Relaxed structures from a DFT study of these cases:
- an O vacancy with added NH near the interface of amorphous HfO2 on amorphous In2O3
- an O vacancy near the interface of amorphous HfO2 on amorphous In2O3

They can include metastable forms and reference structures, such as a clean host or a free molecule. Learned potentials proposed many of the starting structures, and made any amorphous part.

A periodic cell (HHf40In52NO157, charge +3, net moment 1 μB), relaxed in r2SCAN:
251
Lattice="11 0 0 0 11 0 0 0 26.2338" pbc="T T T"
O 9.51 7.073 0.241
Hf 7.707 8.066 0.226
Hf 5.655 5.367 0.314
O 5.81 9.392 0.256
O 0.008 4.511 0.359
O 3.942 6.334 0.444
In 1.834 5.618 0.495
O 1.005 0.768 0.594
In 9.8 0.198 0.674
O 7.689 0.865 0.759
O 2.704 3.627 0.984
O 2.752 9.621 1.118
In 4.243 8.192 1.325
In 5.69 0.284 1.407
In 0.729 2.866 1.421
O 3.745 1.221 1.596
O 6.53 7.039 1.568
O 8.646 9.318 1.627
O 9.858 1.973 1.932
In 10.749 8.265 1.87
O 1.552 7.164 1.992
In 7.87 2.837 2.071
O 5.582 4.522 2.102
In 2.087 0.109 2.467
O 6.064 1.948 2.666
In 4.171 3.014 2.701
O 0.936 4.681 2.885
O 0.194 10.097 3.032
O 8.164 4.664 3.167
O 5.593 10.135 3.242
O 1.311 1.91 3.304
O 4.302 7.414 3.335
In 7.496 9.233 3.315
In 6.307 5.989 3.45
In 10.105 5.322 3.599
In 2.355 6.383 3.724
O 10.021 7.427 3.693
In 10.238 1.467 3.982
O 8.202 1.986 4.119
O 3.477 4.492 4.129
O 7.118 7.606 4.428
O 2.649 10.543 4.515
In 6.294 0.932 4.622
In 1.572 3.564 4.633
O 4.301 1.991 4.664
In 4.226 9.023 4.791
O 10.396 3.442 4.895
O 7.881 10.433 4.947
In 0.756 9.546 5.009
O 2.233 8.012 5.169
In 8.114 3.71 5.343
O 6.304 5.064 5.406
O 1.275 5.574 5.506
In 8.881 7.547 5.578
O 10.7 0.446 5.711
O 9.173 5.529 5.669
In 4.739 3.701 5.83
O 5.066 10.671 6.139
In 3.181 0.852 6.153
O 6.649 2.434 6.242
O 1.823 2.561 6.44
O 10.324 8.856 6.45
O 4.561 7.915 6.617
In 8.967 10.538 6.676
In 10.762 4.837 6.839
In 2.59 6.727 6.898
O 7.537 7.91 7.143
O 4.093 5.196 7.206
In 5.939 6.346 7.188
O 4.184 2.33 7.497
In 0.308 1.615 7.561
O 1.86 10.919 7.645
O 9.783 3.145 7.67
In 5.658 9.384 7.841
In 6.019 1.456 7.973
O 1.473 5.021 8.113
O 7.382 10.799 8.098
O 10.093 0.114 8.406
O 1.555 7.716 8.404
In 2.931 3.65 8.523
O 9.794 6.007 8.462
In 0.408 9.406 8.544
O 7.167 5.175 8.625
O 4.689 10.958 9.039
In 8.16 7.252 9.057
O 5.911 7.711 9.088
O 1.5 2.184 9.386
In 8.999 4.038 9.41
In 0.597 6.217 9.545
In 2.682 0.385 9.63
O 9.609 8.796 9.623
O 6.475 2.317 9.792
In 8.611 10.873 9.976
O 4.014 4.335 10.114
In 6.041 4.38 10.222
O 1.368 9.98 10.428
O 9.402 1.89 10.629
O 10.682 4.598 10.57
O 6.643 10.005 10.91
In 5.507 0.803 10.971
In 0.389 2.721 11.149
O 7.908 7.331 11.175
O 3.587 7.431 11.236
In 5.683 7.995 11.15
O 7.915 4.318 11.286
O 3.532 1.143 11.427
O 0.59 7.087 11.423
In 9.74 8.231 11.719
O 5.759 5.876 11.762
In 2.026 8.615 11.845
In 3.674 5.431 11.922
O 1.933 4.23 12.042
O 9.054 10.25 11.976
In 8.308 2.58 12.379
O 6.759 1.185 12.557
In 0.168 5.395 12.745
O 0.934 1.474 12.84
In 7.653 5.894 12.767
In 2.946 2.423 13.03
O 10.261 3.561 13.022
O 4.585 3.681 13.075
O 5.865 8.61 13.212
O 0.2 9.02 13.24
In 7.21 10.229 13.153
O 9.513 6.776 13.341
In 10.435 10.96 13.306
O 3.157 9.126 13.521
O 9.178 1.489 14.031
O 7.257 3.573 14.118
O 3.951 6.129 14.143
O 1.603 3.769 14.591
O 0.785 6.418 14.569
O 8.734 9.301 14.647
O 3.556 1.159 14.681
Hf 0.076 2.566 14.687
Hf 5.398 4.345 14.704
O 6.705 6.038 14.683
Hf 4.544 8.133 14.674
In 2.229 10.504 14.728
Hf 10.462 7.995 15.022
O 6.777 0.344 15.173
O 0.412 0.462 15.174
Hf 2.369 5.53 15.44
Hf 7.864 2.237 15.552
O 9.663 3.575 15.702
O 1.22 8.842 15.659
O 3.717 4.01 15.904
O 6.175 8.508 15.873
O 3.821 9.78 16.037
Hf 4.881 0.613 16.182
O 5.87 2.69 16.191
O 9.251 6.559 16.225
O 3.393 7.138 16.399
Hf 8.024 10.096 16.42
Hf 7.189 6.937 16.471
O 8.997 0.87 16.594
O 0.879 2.227 16.826
O 5.506 5.655 16.919
H 4.614 6.111 16.92
O 10.072 9.49 16.866
Hf 10.894 0.506 17.291
Hf 9.362 4.747 17.256
O 1.736 5.021 17.336
Hf 2.268 8.543 17.327
Hf 2.62 3.086 17.403
O 7.985 3.239 17.47
O 6.169 10.757 17.579
O 3.568 1.125 17.67
O 7.927 8.436 17.721
Hf 6.212 4.014 17.99
O 0.603 7.513 18.01
O 1.456 10.47 18.061
O 7.627 5.63 18.161
O 4.411 3.388 18.462
O 10.575 4.492 18.76
Hf 9.935 8.62 18.8
O 8.562 10.443 18.769
O 3.258 9.07 19.026
O 10.46 1.41 19.129
Hf 6.694 9.647 19.106
Hf 1.135 5.9 19.237
O 5.965 7.802 19.255
Hf 3.028 0.033 19.402
O 2.067 3.016 19.43
N 3.15 6.688 19.416
O 3.123 5.377 19.643
O 9.009 7.209 19.853
O 6.143 4.384 20.04
Hf 0.171 3.003 20.191
Hf 7.137 6.354 20.216
O 4.954 10.213 20.239
O 10.457 9.855 20.293
Hf 9.037 0.552 20.451
Hf 4.118 3.468 20.457
O 0.455 7.433 20.548
O 3.911 1.479 20.639
O 7.213 1.697 20.586
Hf 4.268 8.094 20.59
O 7.324 10.18 21.029
O 0.392 4.902 21.085
O 8.487 5.059 21.208
O 1.919 10.751 21.151
O 9.534 2.459 21.339
O 5.463 6.721 21.413
Hf 5.714 0.651 21.636
Hf 0.847 9.067 21.709
Hf 7.462 3.425 21.793
Hf 9.889 6.505 21.812
O 3.17 4.449 21.928
O 1.063 2.413 21.995
O 7.819 7.488 21.996
O 2.799 8.097 21.968
O 5.387 2.76 22.138
O 9.352 0.089 22.407
O 10.012 8.479 22.619
O 4.219 10.925 22.785
Hf 2.428 1.01 22.89
Hf 8.075 9.501 22.877
Hf 1.325 4.402 22.997
O 6.438 4.786 23.05
O 0.706 6.442 23.088
Hf 10.198 1.76 23.337
Hf 6.426 6.788 23.359
O 6.782 0.281 23.496
O 8.169 2.746 23.518
O 6.107 8.829 23.506
Hf 4.44 4.321 23.554
O 2.983 2.74 23.841
O 4.506 6.385 23.817
O 1.162 9.016 23.787
O 0.78 0.568 23.876
O 9.293 6.228 23.868
Hf 2.606 7.274 23.943
O 10.726 3.653 23.953
O 2.504 5.176 24.451
Hf 4.997 10.238 24.56
Hf 10.465 7.833 24.669
O 8.541 8.931 24.776
O 3.11 0.362 24.912
O 3.516 8.836 24.919
O 9.33 1.126 25.066
Hf 7.395 1.773 25.137
In 9.398 4.736 25.341
O 6.876 6.512 25.34
O 5.022 3.801 25.43
O 1.268 7.301 25.549
O 5.473 1.057 25.583
Hf 1.749 10.033 25.584
In 3.549 2.195 25.884
O 7.783 3.628 26.21
O 10.835 9.434 26.216

A periodic cell (HHf40In52NO157, charge +2), relaxed in r2SCAN:
251
Lattice="11 0 0 0 11 0 0 0 26.2338" pbc="T T T"
O 9.515 7.103 0.248
Hf 7.704 8.096 0.195
Hf 5.61 5.405 0.302
O 5.825 9.431 0.258
O 10.978 4.544 0.386
In 1.816 5.639 0.51
O 3.911 6.375 0.479
O 1.031 0.801 0.579
In 9.814 0.202 0.668
O 7.699 0.867 0.766
O 2.694 3.64 0.997
O 2.762 9.64 1.117
In 4.277 8.233 1.332
In 5.692 0.31 1.394
In 0.724 2.883 1.414
O 3.748 1.238 1.597
O 6.493 7.115 1.577
O 8.654 9.326 1.623
O 9.865 1.977 1.924
In 10.737 8.282 1.856
In 7.877 2.844 2.046
O 1.522 7.178 2.016
O 5.578 4.559 2.092
In 2.085 0.125 2.453
O 6.063 1.979 2.657
In 4.17 3.043 2.685
O 0.938 4.693 2.89
O 0.186 10.125 3.029
O 8.164 4.678 3.153
O 5.589 10.158 3.238
O 1.31 1.922 3.305
O 4.293 7.437 3.346
In 7.486 9.243 3.295
In 6.299 6.02 3.435
In 10.106 5.341 3.583
In 2.355 6.403 3.727
O 10.018 7.445 3.692
In 10.24 1.473 3.974
O 8.206 1.997 4.101
O 3.476 4.51 4.129
O 7.114 7.625 4.428
O 2.647 10.559 4.511
In 6.297 0.949 4.603
In 1.57 3.577 4.629
O 4.299 2.009 4.654
In 4.222 9.043 4.788
O 10.391 3.454 4.891
O 7.884 10.444 4.933
In 0.753 9.56 4.999
O 2.229 8.03 5.178
In 8.109 3.732 5.308
O 6.301 5.085 5.391
O 1.277 5.586 5.509
In 8.886 7.565 5.562
O 10.704 0.462 5.712
O 9.172 5.543 5.662
In 4.74 3.72 5.818
In 3.181 0.871 6.145
O 5.069 10.694 6.133
O 6.651 2.456 6.221
O 1.823 2.575 6.439
O 10.328 8.871 6.446
O 4.566 7.934 6.609
In 8.972 10.551 6.666
In 10.758 4.846 6.834
In 2.593 6.739 6.896
O 7.549 7.926 7.132
O 4.101 5.214 7.205
In 5.948 6.366 7.172
O 4.189 2.348 7.486
In 0.316 1.625 7.566
O 9.797 3.152 7.678
O 1.87 10.935 7.652
In 5.667 9.407 7.826
In 6.024 1.471 7.95
O 1.476 5.029 8.111
O 7.388 10.818 8.078
O 10.097 0.126 8.405
O 1.56 7.728 8.402
In 2.933 3.659 8.521
O 9.803 6.01 8.461
In 0.421 9.422 8.548
O 7.178 5.194 8.61
In 8.178 7.266 9.038
O 4.699 10.977 9.034
O 5.917 7.736 9.066
O 1.507 2.193 9.391
In 9.003 4.023 9.42
In 0.604 6.225 9.544
In 2.695 0.398 9.641
O 9.626 8.809 9.617
O 6.494 2.341 9.759
In 8.619 10.893 9.978
O 4.013 4.328 10.117
In 6.04 4.398 10.193
O 1.383 9.99 10.437
O 9.409 1.916 10.633
O 10.681 4.608 10.577
O 6.681 10.046 10.882
In 5.534 0.834 10.958
O 7.916 7.372 11.145
In 5.686 8.03 11.119
In 0.411 2.731 11.167
O 3.595 7.447 11.238
O 7.908 4.323 11.289
O 3.559 1.163 11.428
O 0.598 7.108 11.411
O 5.759 5.91 11.693
In 9.757 8.247 11.716
In 3.691 5.433 11.936
In 2.04 8.625 11.864
O 1.931 4.245 12.039
O 9.086 10.261 11.978
In 8.335 2.609 12.415
O 6.786 1.22 12.54
In 0.153 5.398 12.72
In 7.652 5.936 12.706
O 0.947 1.472 12.846
O 10.265 3.555 13.036
In 2.981 2.411 13.065
O 4.577 3.724 13.117
O 5.882 8.672 13.165
In 7.248 10.273 13.169
O 9.519 6.784 13.311
O 0.237 9.009 13.273
In 10.471 10.946 13.316
O 3.174 9.131 13.541
O 9.199 1.471 14.048
O 3.912 6.172 14.133
O 7.274 3.564 14.194
O 6.669 6.119 14.54
O 0.772 6.391 14.542
O 1.606 3.729 14.563
Hf 4.609 8.132 14.621
O 8.764 9.281 14.646
O 3.562 1.119 14.702
Hf 0.077 2.529 14.706
Hf 5.45 4.372 14.77
In 2.252 10.444 14.821
Hf 10.477 7.979 15.036
O 6.801 0.313 15.15
O 0.427 0.411 15.192
Hf 2.342 5.462 15.382
Hf 7.876 2.195 15.595
O 9.692 3.543 15.73
O 1.278 8.731 15.739
O 6.216 8.47 15.847
O 3.699 3.977 15.884
O 3.855 9.748 16.089
Hf 4.894 0.613 16.221
O 5.876 2.605 16.244
O 9.257 6.512 16.202
Hf 7.188 6.851 16.424
O 3.459 7.144 16.403
Hf 8.004 10.031 16.442
O 9.009 0.816 16.618
O 5.705 5.441 16.713
O 0.883 2.189 16.832
O 10.074 9.443 16.879
H 4.015 6.636 17.028
Hf 10.901 0.476 17.312
Hf 9.385 4.727 17.284
O 1.666 4.999 17.251
Hf 2.621 3.103 17.4
O 8.015 3.219 17.484
Hf 2.252 8.554 17.486
O 6.213 10.691 17.511
O 3.572 1.157 17.708
O 7.883 8.358 17.745
Hf 6.23 4.009 17.983
O 1.518 10.444 18.032
O 0.606 7.515 18.086
O 7.671 5.621 18.216
O 4.368 3.49 18.465
O 10.574 4.503 18.814
O 3.184 6.54 18.755
Hf 9.882 8.585 18.803
O 8.506 10.387 18.792
Hf 6.597 9.628 19.141
O 10.481 1.377 19.152
Hf 1.183 5.843 19.27
O 5.849 7.781 19.339
O 3.207 9.047 19.274
O 2.012 3.242 19.413
Hf 3.056 0.067 19.475
O 9.053 7.158 19.895
O 5.019 10.67 19.944
O 6.143 4.407 20.048
N 3.129 5.68 20.027
Hf 0.145 3.01 20.229
Hf 7.156 6.349 20.209
O 10.456 9.81 20.268
Hf 9.007 0.534 20.443
Hf 4.051 3.611 20.445
Hf 4.003 7.485 20.485
O 7.226 1.715 20.586
O 0.528 7.369 20.591
O 3.662 1.611 20.798
O 7.245 10.171 21.048
O 0.326 4.877 21.172
O 1.878 10.741 21.18
O 9.514 2.45 21.341
O 8.451 5.073 21.269
O 5.503 6.602 21.488
Hf 5.664 0.733 21.589
Hf 0.869 9.039 21.708
Hf 7.45 3.427 21.814
Hf 9.906 6.489 21.831
O 1.041 2.421 22.012
O 3.141 4.489 22.008
O 7.814 7.526 21.989
O 2.805 8.023 22.009
O 5.378 2.792 22.116
O 9.341 0.073 22.381
O 10.03 8.47 22.616
O 4.237 10.87 22.728
Hf 2.459 1.018 22.842
Hf 8.054 9.492 22.875
Hf 1.306 4.398 23.055
O 6.463 4.726 23.174
O 0.669 6.423 23.179
Hf 10.21 1.733 23.327
Hf 6.482 6.747 23.366
O 6.77 0.274 23.491
O 8.183 2.712 23.516
Hf 4.448 4.314 23.592
O 6.169 8.78 23.632
O 1.179 9.004 23.788
O 0.801 0.56 23.854
O 2.974 2.746 23.858
O 9.235 6.238 23.874
O 4.548 6.363 23.902
O 10.714 3.617 24.003
Hf 2.635 7.269 23.985
O 2.495 5.182 24.512
Hf 5.022 10.249 24.53
Hf 10.477 7.835 24.668
O 8.591 8.962 24.782
O 3.135 0.36 24.871
O 3.536 8.842 24.932
O 9.337 1.082 25.052
Hf 7.409 1.744 25.122
In 9.377 4.735 25.335
O 6.909 6.495 25.381
O 4.983 3.806 25.484
O 5.475 1.069 25.576
O 1.282 7.342 25.581
Hf 1.769 10.038 25.558
In 3.519 2.186 25.886
O 7.798 3.595 26.197
O 10.861 9.458 26.221

A periodic cell (HHf40In52NO157, charge +2), relaxed in r2SCAN:
251
Lattice="11 0 0 0 11 0 0 0 26.2338" pbc="T T T"
Hf 5.446 5.542 0.206
O 9.503 7.118 0.248
Hf 7.681 8.132 0.181
O 5.839 9.492 0.239
O 10.916 4.558 0.396
O 3.754 6.507 0.454
O 1.022 0.827 0.552
In 9.808 0.199 0.667
In 1.707 5.69 0.687
O 7.703 0.85 0.772
O 2.656 3.683 0.925
O 2.769 9.721 1.1
In 5.678 0.367 1.376
In 0.708 2.877 1.355
In 4.27 8.316 1.387
O 6.349 7.219 1.542
O 3.74 1.307 1.561
O 8.643 9.315 1.629
O 9.863 1.981 1.906
In 10.7 8.34 1.882
In 7.887 2.864 2.017
O 5.489 4.65 1.985
O 1.504 7.31 2.088
In 2.087 0.17 2.451
O 6.057 2.046 2.633
In 4.163 3.097 2.654
O 0.962 4.783 2.84
O 0.151 10.202 3.036
O 8.136 4.714 3.104
O 5.555 10.197 3.205
O 1.31 1.977 3.261
In 7.443 9.278 3.289
In 6.27 6.036 3.382
O 4.258 7.482 3.386
In 10.089 5.356 3.553
O 10.01 7.456 3.698
In 2.335 6.471 3.776
In 10.238 1.489 3.954
O 8.2 2.029 4.083
O 3.469 4.543 4.11
O 7.111 7.627 4.382
O 2.625 10.593 4.499
In 6.28 0.986 4.589
O 4.289 2.032 4.629
In 1.568 3.613 4.601
O 10.397 3.494 4.815
In 4.197 9.077 4.828
O 7.854 10.476 4.922
In 0.733 9.606 5.01
O 2.207 8.081 5.234
In 8.088 3.757 5.291
O 6.285 5.102 5.351
O 1.277 5.606 5.508
In 8.866 7.574 5.547
O 9.163 5.549 5.647
O 10.681 0.496 5.707
In 4.728 3.739 5.803
In 3.169 0.898 6.14
O 5.047 10.706 6.125
O 6.64 2.472 6.214
O 1.803 2.591 6.41
O 10.297 8.894 6.429
O 4.56 7.947 6.633
In 8.952 10.573 6.66
In 10.753 4.87 6.83
In 2.593 6.757 6.926
O 7.538 7.916 7.122
O 4.1 5.226 7.194
In 5.946 6.368 7.176
O 4.18 2.364 7.467
In 0.312 1.633 7.569
O 1.857 10.948 7.645
O 9.8 3.165 7.652
In 6.013 1.481 7.949
In 5.657 9.414 7.853
O 1.479 5.043 8.103
O 7.371 10.823 8.066
O 10.082 0.133 8.402
O 1.542 7.737 8.414
In 2.927 3.664 8.521
O 9.807 6.012 8.462
O 7.183 5.185 8.599
In 0.409 9.434 8.559
In 8.178 7.266 9.037
O 4.687 10.991 9.027
O 5.925 7.732 9.078
O 1.509 2.197 9.388
In 9.018 4.011 9.422
In 0.605 6.222 9.556
O 9.624 8.81 9.619
In 2.688 0.4 9.653
O 6.488 2.327 9.763
In 8.61 10.884 9.992
O 4.024 4.333 10.097
In 6.054 4.384 10.191
O 1.39 9.98 10.444
O 9.415 1.905 10.632
O 10.697 4.593 10.57
O 6.681 10.035 10.857
In 5.532 0.823 10.974
O 7.937 7.363 11.144
In 5.689 8.015 11.142
In 0.42 2.724 11.183
O 3.598 7.426 11.244
O 7.923 4.3 11.285
O 3.557 1.145 11.443
O 0.614 7.096 11.422
O 5.782 5.889 11.686
In 9.777 8.237 11.724
In 3.714 5.403 11.934
In 2.055 8.616 11.881
O 9.085 10.241 11.993
O 1.947 4.229 12.051
In 8.343 2.587 12.427
O 6.809 1.178 12.54
In 7.686 5.924 12.689
In 0.194 5.386 12.754
O 0.952 1.457 12.852
O 10.279 3.547 13.037
In 2.985 2.395 13.104
O 4.619 3.658 13.079
O 5.871 8.644 13.176
In 7.241 10.229 13.187
O 9.553 6.763 13.313
O 0.253 9 13.277
In 10.476 10.931 13.331
O 3.172 9.092 13.582
O 9.213 1.456 14.061
O 4.016 6.079 14.099
O 7.28 3.504 14.2
O 6.747 6.07 14.536
O 1.632 3.706 14.598
O 0.823 6.375 14.569
O 3.563 1.092 14.743
Hf 0.099 2.528 14.712
Hf 5.47 4.357 14.733
Hf 4.572 8.08 14.694
O 8.779 9.254 14.666
In 2.257 10.41 14.862
Hf 10.505 7.957 15.049
O 6.817 0.286 15.169
O 0.439 0.41 15.201
Hf 2.441 5.515 15.42
Hf 7.904 2.162 15.614
O 9.709 3.546 15.73
O 1.211 8.775 15.793
O 3.742 3.934 15.853
O 6.226 8.433 15.852
Hf 4.916 0.589 16.247
O 9.287 6.5 16.226
O 3.333 7.193 16.217
O 3.858 9.742 16.158
O 5.915 2.557 16.297
Hf 7.204 6.815 16.409
Hf 8.009 9.996 16.46
O 9.025 0.777 16.639
O 5.752 5.39 16.691
O 0.878 2.176 16.856
O 10.058 9.413 16.916
Hf 10.935 0.423 17.302
Hf 2.641 3.055 17.346
Hf 9.421 4.717 17.291
O 1.801 4.98 17.322
O 8.073 3.192 17.507
Hf 2.342 8.466 17.469
O 6.221 10.638 17.526
O 3.614 1.155 17.746
O 7.867 8.31 17.779
Hf 6.275 3.972 17.959
H 3.628 6.156 18.048
O 1.557 10.426 18.037
O 0.635 7.454 18.141
O 7.691 5.589 18.222
O 4.372 3.546 18.441
O 3.153 6.73 18.666
O 10.64 4.489 18.808
Hf 9.91 8.529 18.795
O 8.497 10.346 18.813
O 10.502 1.322 19.157
Hf 6.598 9.576 19.152
Hf 1.255 5.78 19.325
O 2.043 3.19 19.414
O 5.824 7.73 19.414
O 3.143 8.99 19.409
Hf 3.031 10.997 19.479
O 9.101 7.08 19.889
O 5.018 10.637 19.93
O 6.17 4.367 20.037
Hf 0.162 2.966 20.201
Hf 7.176 6.315 20.197
O 10.477 9.742 20.272
Hf 9.015 0.503 20.422
Hf 4.09 3.504 20.388
N 3.102 5.45 20.539
O 7.224 1.679 20.569
Hf 4.012 7.38 20.563
O 0.596 7.303 20.659
O 3.645 1.552 20.814
O 7.229 10.149 21.058
O 0.332 4.835 21.18
O 1.865 10.717 21.215
O 9.51 2.438 21.308
O 8.441 5.06 21.303
Hf 5.67 0.681 21.57
O 5.527 6.52 21.579
Hf 0.892 8.995 21.724
Hf 7.458 3.388 21.789
O 3.093 4.67 21.831
Hf 9.905 6.475 21.831
O 7.829 7.552 21.938
O 1.018 2.403 22.014
O 5.368 2.792 22.073
O 2.849 7.932 22.111
O 9.357 0.054 22.363
O 10.049 8.457 22.628
O 4.246 10.833 22.723
Hf 2.477 1.008 22.808
Hf 8.063 9.483 22.872
Hf 1.244 4.379 23.078
O 6.509 4.666 23.213
Hf 10.207 1.708 23.308
O 0.543 6.352 23.261
Hf 6.651 6.685 23.399
O 6.774 0.228 23.475
O 8.188 2.636 23.473
Hf 4.487 4.355 23.561
O 2.991 2.825 23.691
O 6.217 8.718 23.693
O 9.069 6.261 23.846
O 1.193 8.961 23.825
O 0.822 0.546 23.859
O 10.675 3.609 24.021
O 4.694 6.341 24.096
Hf 2.687 7.267 24.104
O 2.566 5.187 24.378
Hf 5.062 10.244 24.526
Hf 10.478 7.828 24.683
O 3.152 0.439 24.838
O 8.611 8.98 24.792
O 9.353 1.037 25.034
O 3.54 8.898 24.96
Hf 7.437 1.73 25.117
In 9.325 4.783 25.338
O 4.963 3.84 25.436
O 6.979 6.447 25.45
O 5.49 1.102 25.544
Hf 1.764 10.121 25.53
O 1.251 7.261 25.6
In 3.536 2.245 25.836
O 7.848 3.522 26.158
O 10.886 9.463 26.223

A periodic cell (HHf40In52NO157, charge +2), relaxed in r2SCAN:
251
Lattice="11 0 0 0 11 0 0 0 26.2338" pbc="T T T"
Hf 7.709 8.096 0.192
O 5.842 9.439 0.244
Hf 5.574 5.42 0.275
O 9.524 7.102 0.25
O 10.98 4.535 0.369
In 1.805 5.643 0.525
O 3.885 6.395 0.485
O 1.039 0.793 0.575
In 9.826 0.194 0.669
O 7.707 0.855 0.769
O 2.693 3.639 0.984
O 2.782 9.636 1.115
In 5.695 0.316 1.387
In 0.727 2.877 1.407
In 4.308 8.241 1.355
O 3.751 1.241 1.588
O 6.46 7.145 1.575
O 8.661 9.317 1.625
O 9.87 1.974 1.92
In 10.729 8.284 1.862
In 7.883 2.842 2.039
O 1.508 7.182 2.026
O 5.57 4.57 2.064
In 2.092 0.122 2.449
O 6.064 1.986 2.651
In 4.172 3.047 2.674
O 0.934 4.691 2.877
O 0.186 10.128 3.024
O 8.162 4.68 3.144
O 5.583 10.152 3.222
O 1.313 1.92 3.299
In 7.481 9.24 3.292
In 6.298 6.015 3.424
O 4.287 7.434 3.363
In 10.105 5.341 3.582
In 2.352 6.408 3.731
O 10.013 7.445 3.698
In 10.242 1.473 3.97
O 8.205 1.996 4.096
O 3.475 4.509 4.12
O 7.112 7.619 4.422
O 2.644 10.557 4.507
In 6.293 0.949 4.598
O 4.298 2.006 4.646
In 1.57 3.576 4.621
In 4.216 9.042 4.8
O 10.39 3.455 4.882
O 7.873 10.443 4.931
In 0.747 9.563 4.998
O 2.221 8.033 5.186
In 8.106 3.728 5.307
O 6.299 5.081 5.383
O 1.274 5.584 5.502
In 8.878 7.561 5.564
O 10.696 0.46 5.707
O 9.168 5.54 5.66
In 4.737 3.717 5.812
In 3.177 0.871 6.141
O 5.063 10.689 6.132
O 6.649 2.45 6.219
O 1.817 2.574 6.433
O 10.319 8.872 6.444
O 4.559 7.932 6.621
In 8.962 10.552 6.665
In 10.755 4.846 6.832
In 2.587 6.737 6.901
O 7.54 7.922 7.133
O 4.097 5.211 7.197
In 5.943 6.362 7.172
O 4.185 2.347 7.478
In 0.309 1.623 7.562
O 1.862 10.935 7.644
O 9.79 3.152 7.67
In 5.656 9.403 7.84
In 6.018 1.468 7.949
O 1.473 5.029 8.104
O 7.38 10.813 8.084
O 10.087 0.127 8.402
O 1.548 7.723 8.403
In 2.927 3.655 8.515
O 9.798 6.011 8.463
In 0.412 9.421 8.54
O 7.174 5.192 8.605
In 8.168 7.267 9.042
O 4.687 10.98 9.032
O 5.917 7.734 9.081
O 1.499 2.193 9.387
In 9.006 4.026 9.415
In 0.601 6.216 9.548
In 2.684 0.4 9.639
O 9.618 8.814 9.615
O 6.483 2.335 9.76
In 8.609 10.891 9.984
O 4.007 4.33 10.107
In 6.035 4.393 10.187
O 1.378 9.985 10.425
O 9.407 1.905 10.639
O 10.685 4.596 10.573
O 6.651 10.036 10.892
In 5.515 0.835 10.962
In 5.675 8.026 11.145
In 0.403 2.725 11.169
O 3.586 7.432 11.234
O 7.923 7.378 11.152
O 7.909 4.313 11.276
O 3.54 1.165 11.432
O 0.603 7.091 11.416
O 5.766 5.905 11.687
In 9.765 8.254 11.709
In 3.697 5.43 11.933
In 2.033 8.618 11.851
O 1.937 4.235 12.042
O 9.054 10.262 11.988
In 8.325 2.601 12.413
O 6.773 1.215 12.538
In 7.681 5.926 12.682
In 0.199 5.395 12.761
O 0.946 1.474 12.858
O 10.263 3.567 13.039
In 2.971 2.445 13.062
O 4.576 3.735 13.094
O 5.83 8.671 13.199
O 0.213 9.027 13.229
In 7.207 10.258 13.168
O 9.55 6.78 13.312
In 10.438 10.959 13.33
O 3.15 9.117 13.535
O 9.187 1.484 14.051
O 7.27 3.551 14.184
O 3.956 6.164 14.169
O 6.729 6.121 14.506
O 1.592 3.78 14.604
O 0.818 6.416 14.572
O 3.573 1.147 14.687
Hf 0.081 2.567 14.712
Hf 5.465 4.387 14.747
Hf 4.556 8.128 14.69
O 8.75 9.258 14.657
In 2.24 10.514 14.716
Hf 10.463 7.965 15.006
O 6.804 0.3 15.143
O 0.422 0.46 15.194
Hf 2.41 5.539 15.469
Hf 7.864 2.19 15.596
O 9.667 3.541 15.744
O 1.192 8.85 15.657
O 3.708 3.979 15.908
O 6.18 8.463 15.871
O 3.796 9.77 16.071
Hf 4.9 0.635 16.219
O 5.859 2.582 16.227
O 9.272 6.51 16.212
Hf 7.197 6.856 16.39
Hf 8.012 10.033 16.443
O 3.338 7.158 16.466
O 9.006 0.821 16.624
O 5.779 5.4 16.62
O 0.888 2.212 16.861
O 10.08 9.45 16.902
Hf 10.905 0.486 17.31
Hf 9.339 4.72 17.29
Hf 2.263 8.649 17.314
Hf 2.638 3.09 17.414
O 1.765 5.033 17.363
O 7.968 3.222 17.496
O 6.213 10.706 17.505
O 3.561 1.111 17.709
O 7.89 8.367 17.741
H 3.851 6.426 17.793
Hf 6.187 4.026 17.981
O 0.697 7.483 18.092
O 1.504 10.473 18.087
O 7.641 5.643 18.215
O 4.394 3.352 18.497
O 4.248 6.112 18.669
O 10.563 4.465 18.785
Hf 9.919 8.578 18.801
O 8.547 10.395 18.798
Hf 6.648 9.669 19.147
O 10.486 1.367 19.16
O 3.245 8.892 19.168
Hf 1.129 5.812 19.263
O 2.021 3.27 19.442
O 5.981 7.864 19.499
Hf 3.075 10.987 19.468
N 3.234 5.74 19.688
O 9.104 7.114 19.873
O 5.015 10.61 19.972
O 6.167 4.377 20.059
Hf 0.151 2.985 20.224
Hf 7.189 6.327 20.199
O 10.469 9.783 20.288
Hf 9.019 0.53 20.462
Hf 4.031 3.587 20.454
Hf 4.096 7.459 20.467
O 7.231 1.7 20.593
O 0.546 7.346 20.604
O 3.652 1.58 20.777
O 0.344 4.875 21.141
O 7.273 10.191 21.059
O 1.922 10.678 21.172
O 9.521 2.446 21.343
O 8.466 5.061 21.293
O 5.516 6.508 21.506
Hf 5.668 0.718 21.591
Hf 0.889 9.003 21.71
Hf 7.445 3.417 21.805
Hf 9.912 6.484 21.838
O 1.049 2.403 22.001
O 3.134 4.548 21.976
O 7.834 7.522 21.975
O 2.84 7.934 21.985
O 5.356 2.785 22.106
O 9.357 0.063 22.394
O 10.045 8.46 22.629
O 4.245 10.857 22.73
Hf 2.468 1 22.833
Hf 8.065 9.48 22.876
Hf 1.317 4.389 23.049
O 6.481 4.688 23.203
O 0.652 6.398 23.188
Hf 10.217 1.723 23.331
Hf 6.534 6.712 23.37
O 6.772 0.253 23.49
O 8.184 2.679 23.502
Hf 4.451 4.313 23.575
O 6.185 8.75 23.627
O 0.812 0.542 23.842
O 2.973 2.744 23.828
O 1.215 8.98 23.777
O 9.205 6.241 23.877
O 4.594 6.347 23.947
O 10.713 3.617 23.985
Hf 2.666 7.253 23.985
O 2.51 5.174 24.495
Hf 5.042 10.234 24.529
Hf 10.489 7.825 24.674
O 8.6 8.961 24.787
O 3.144 0.356 24.866
O 3.554 8.833 24.923
O 9.353 1.078 25.057
Hf 7.421 1.735 25.123
In 9.376 4.727 25.325
O 6.929 6.479 25.397
O 4.969 3.805 25.472
O 5.483 1.069 25.568
O 1.296 7.331 25.574
Hf 1.788 10.023 25.555
In 3.522 2.184 25.873
O 7.813 3.571 26.186
O 10.876 9.45 26.212
